Relaxed surfaces of AlSiNi5Te2 (I4mm)

Miller indices refer to the conventional cell with roughly a = 3.9 Å, c = 17.5 Å. A slab's termination, or an adsorbate's site, needn't be the most stable one. Unless it was free, the lattice is the bulk crystal's, which may come from another functional.

A (001) slab (1 Al, 5 Ni, 1 Si and 2 Te atoms), relaxed in RPBE with the first 5 atoms held:
9
Lattice="4.0144 0 0 0 4.0144 0 0 0 20.4704" pbc="T T F"
Te 0 0 5.898
Ni 2.007 0 7.562
Ni 0 2.007 7.562
Al 0 0 8.924
Si 2.007 2.007 8.942
Ni 2.007 0 10.272
Ni 0 2.007 10.272
Ni 2.007 2.007 11.804
Te 0 0 12.202

A (001) slab with CO2H added as an adsorbate (4 Al, 1 C, 1 H, 20 Ni, 2 O, 4 Si and 8 Te atoms), relaxed in RPBE with the first 20 atoms held:
40
Lattice="8.0287 0 0 0 8.0287 0 0 0 20.4704" pbc="T T F"
Te 0 0 5.898
Te 4.014 0 5.898
Te 0 4.014 5.898
Te 4.014 4.014 5.898
Ni 2.007 0 7.562
Ni 6.022 0 7.562
Ni 0 2.007 7.562
Ni 4.014 2.007 7.562
Ni 2.007 4.014 7.562
Ni 6.022 4.014 7.562
Ni 0 6.022 7.562
Ni 4.014 6.022 7.562
Al 0 0 8.924
Al 4.014 0 8.924
Si 2.007 2.007 8.942
Si 6.022 2.007 8.942
Al 0 4.014 8.924
Al 4.014 4.014 8.924
Si 2.007 6.022 8.942
Si 6.022 6.022 8.942
Ni 0.003 6.022 10.194
Ni 4.046 6.022 10.218
Ni 1.981 0.085 10.325
Ni 6.043 0.084 10.317
Ni 3.995 2.007 10.264
Ni 8.015 2.007 10.284
Ni 1.981 3.929 10.325
Ni 6.043 3.93 10.317
Ni 2.078 6.022 11.779
Ni 6.024 6.022 11.851
Ni 5.664 2.007 12.102
Te 4.076 4.178 12.159
Te 4.076 7.865 12.159
Te 0.096 4.399 12.303
Te 0.096 7.645 12.303
Ni 0.037 2.007 12.745
O 5.806 2.007 14.183
C 7.051 2.007 14.318
H 0.455 2.007 15.556
O 7.511 2.007 15.599

A (001) slab with CO2H added as an adsorbate (4 Al, 1 C, 1 H, 20 Ni, 2 O, 4 Si and 8 Te atoms), relaxed in RPBE with the first 20 atoms held:
40
Lattice="8.0287 0 0 0 8.0287 0 0 0 20.4704" pbc="T T F"
Te 0 0 5.898
Te 4.014 0 5.898
Te 0 4.014 5.898
Te 4.014 4.014 5.898
Ni 2.007 0 7.562
Ni 6.022 0 7.562
Ni 0 2.007 7.562
Ni 4.014 2.007 7.562
Ni 2.007 4.014 7.562
Ni 6.022 4.014 7.562
Ni 0 6.022 7.562
Ni 4.014 6.022 7.562
Al 0 0 8.924
Al 4.014 0 8.924
Si 2.007 2.007 8.942
Si 6.022 2.007 8.942
Al 0 4.014 8.924
Al 4.014 4.014 8.924
Si 2.007 6.022 8.942
Si 6.022 6.022 8.942
Ni 0.038 6.022 10.248
Ni 3.983 6.02 10.249
Ni 6.023 0.039 10.253
Ni 2.004 0.068 10.309
Ni 0.082 2.008 10.348
Ni 3.964 2.007 10.282
Ni 2.004 3.945 10.312
Ni 6.022 3.977 10.252
Ni 6.039 6.023 11.725
Ni 5.998 2.009 11.787
Ni 2.019 6.022 11.787
Ni 2.165 1.999 12.245
Te 4.016 4.045 12.188
Te 7.969 4.086 12.155
Te 4.027 7.988 12.185
Te 7.983 7.966 12.158
C 1.991 2.015 14.177
H 3.883 1.947 14.474
O 0.88 2.058 14.677
O 3.076 1.98 15.021

A (001) slab with CO2H added as an adsorbate (4 Al, 1 C, 1 H, 20 Ni, 2 O, 4 Si and 8 Te atoms), relaxed in RPBE with the first 20 atoms held:
40
Lattice="8.0287 0 0 0 8.0287 0 0 0 20.4704" pbc="T T F"
Te 0 0 5.898
Te 4.014 0 5.898
Te 0 4.014 5.898
Te 4.014 4.014 5.898
Ni 2.007 0 7.562
Ni 6.022 0 7.562
Ni 0 2.007 7.562
Ni 4.014 2.007 7.562
Ni 2.007 4.014 7.562
Ni 6.022 4.014 7.562
Ni 0 6.022 7.562
Ni 4.014 6.022 7.562
Al 0 0 8.924
Al 4.014 0 8.924
Si 2.007 2.007 8.942
Si 6.022 2.007 8.942
Al 0 4.014 8.924
Al 4.014 4.014 8.924
Si 2.007 6.022 8.942
Si 6.022 6.022 8.942
Ni 4.036 6.024 10.198
Ni 7.993 6.021 10.198
Ni 2.016 0.064 10.305
Ni 0.006 2.006 10.253
Ni 4.015 2.008 10.276
Ni 2.016 3.951 10.303
Ni 6.021 0.157 10.381
Ni 6.02 3.855 10.381
Ni 1.981 6.022 11.77
Ni 6.012 6.018 11.832
Te 8.009 4.292 12.243
Te 8.006 7.75 12.244
Te 3.966 4.349 12.254
Te 3.97 7.68 12.263
Ni 7.017 2.007 12.484
Ni 4.619 1.999 12.608
C 6.471 2.005 14.286
O 5.236 2.004 14.522
H 0.164 2.001 15.07
O 7.271 2 15.385

A (001) slab with CO2H added as an adsorbate (4 Al, 1 C, 1 H, 20 Ni, 2 O, 4 Si and 8 Te atoms), relaxed in RPBE with the first 20 atoms held:
40
Lattice="8.0287 0 0 0 8.0287 0 0 0 20.4704" pbc="T T F"
Te 0 0 5.898
Te 4.014 0 5.898
Te 0 4.014 5.898
Te 4.014 4.014 5.898
Ni 2.007 0 7.562
Ni 6.022 0 7.562
Ni 0 2.007 7.562
Ni 4.014 2.007 7.562
Ni 2.007 4.014 7.562
Ni 6.022 4.014 7.562
Ni 0 6.022 7.562
Ni 4.014 6.022 7.562
Al 0 0 8.924
Al 4.014 0 8.924
Si 2.007 2.007 8.942
Si 6.022 2.007 8.942
Al 0 4.014 8.924
Al 4.014 4.014 8.924
Si 2.007 6.022 8.942
Si 6.022 6.022 8.942
Ni 6.022 0 10.205
Ni 2.007 4.014 10.192
Ni 6.022 4.014 10.203
Ni 0.139 2.009 10.339
Ni 3.875 2.009 10.339
Ni 0.139 6.02 10.339
Ni 3.876 6.02 10.339
Ni 2.007 8.028 10.404
Ni 6.022 1.972 11.729
Ni 6.022 6.058 11.729
Te 4.148 0 12.157
Te 7.895 0 12.157
Ni 2.007 2.561 12.198
Te 4.288 4.015 12.194
Te 7.755 4.015 12.194
Ni 2.007 5.474 12.196
O 2.007 2.867 14.185
O 2.007 5.169 14.184
C 2.007 4.019 14.734
H 2.007 4.019 15.842

A (001) slab with CO2H added as an adsorbate (4 Al, 1 C, 1 H, 20 Ni, 2 O, 4 Si and 8 Te atoms), relaxed in RPBE with the first 20 atoms held:
40
Lattice="8.0287 0 0 0 8.0287 0 0 0 20.4704" pbc="T T F"
Te 0 0 5.898
Te 4.014 0 5.898
Te 0 4.014 5.898
Te 4.014 4.014 5.898
Ni 2.007 0 7.562
Ni 6.022 0 7.562
Ni 0 2.007 7.562
Ni 4.014 2.007 7.562
Ni 2.007 4.014 7.562
Ni 6.022 4.014 7.562
Ni 0 6.022 7.562
Ni 4.014 6.022 7.562
Al 0 0 8.924
Al 4.014 0 8.924
Si 2.007 2.007 8.942
Si 6.022 2.007 8.942
Al 0 4.014 8.924
Al 4.014 4.014 8.924
Si 2.007 6.022 8.942
Si 6.022 6.022 8.942
Ni 6.021 0.03 10.246
Ni 6.021 3.99 10.242
Ni 2.006 0.03 10.3
Ni 0.073 2.007 10.305
Ni 3.941 2.007 10.305
Ni 2.006 3.949 10.322
Ni 0.05 6.024 10.264
Ni 3.967 6.025 10.263
Ni 6.022 6.009 11.741
Ni 6.021 2.016 11.787
Ni 2.01 6.007 11.824
Ni 2.008 1.92 12.105
Te 4.093 4.072 12.174
Te 7.952 4.069 12.173
Te 4.094 8.017 12.157
Te 7.944 8.017 12.156
O 2.013 2.087 14.042
O 1.992 7.906 14.644
C 2.004 1.095 14.886
H 2.008 1.446 15.943

A (001) slab (4 Al, 20 Ni, 4 Si and 8 Te atoms), relaxed in RPBE with the first 20 atoms held:
36
Lattice="8.0287 0 0 0 8.0287 0 0 0 20.4704" pbc="T T F"
Te 0 0 5.898
Te 4.014 0 5.898
Te 0 4.014 5.898
Te 4.014 4.014 5.898
Ni 2.007 0 7.562
Ni 6.022 0 7.562
Ni 0 2.007 7.562
Ni 4.014 2.007 7.562
Ni 2.007 4.014 7.562
Ni 6.022 4.014 7.562
Ni 0 6.022 7.562
Ni 4.014 6.022 7.562
Al 0 0 8.924
Al 4.014 0 8.924
Si 2.007 2.007 8.942
Si 6.022 2.007 8.942
Al 0 4.014 8.924
Al 4.014 4.014 8.924
Si 2.007 6.022 8.942
Si 6.022 6.022 8.942
Ni 2.007 0 10.27
Ni 6.022 0 10.27
Ni 0 2.007 10.27
Ni 4.014 2.007 10.27
Ni 2.007 4.014 10.27
Ni 6.022 4.014 10.27
Ni 0 6.022 10.27
Ni 4.014 6.022 10.27
Ni 2.007 2.008 11.8
Ni 6.022 2.008 11.8
Ni 2.007 6.02 11.8
Ni 6.022 6.021 11.8
Te 0.001 0 12.197
Te 4.014 0 12.197
Te 4.016 4.015 12.197
Te 8.027 4.015 12.197
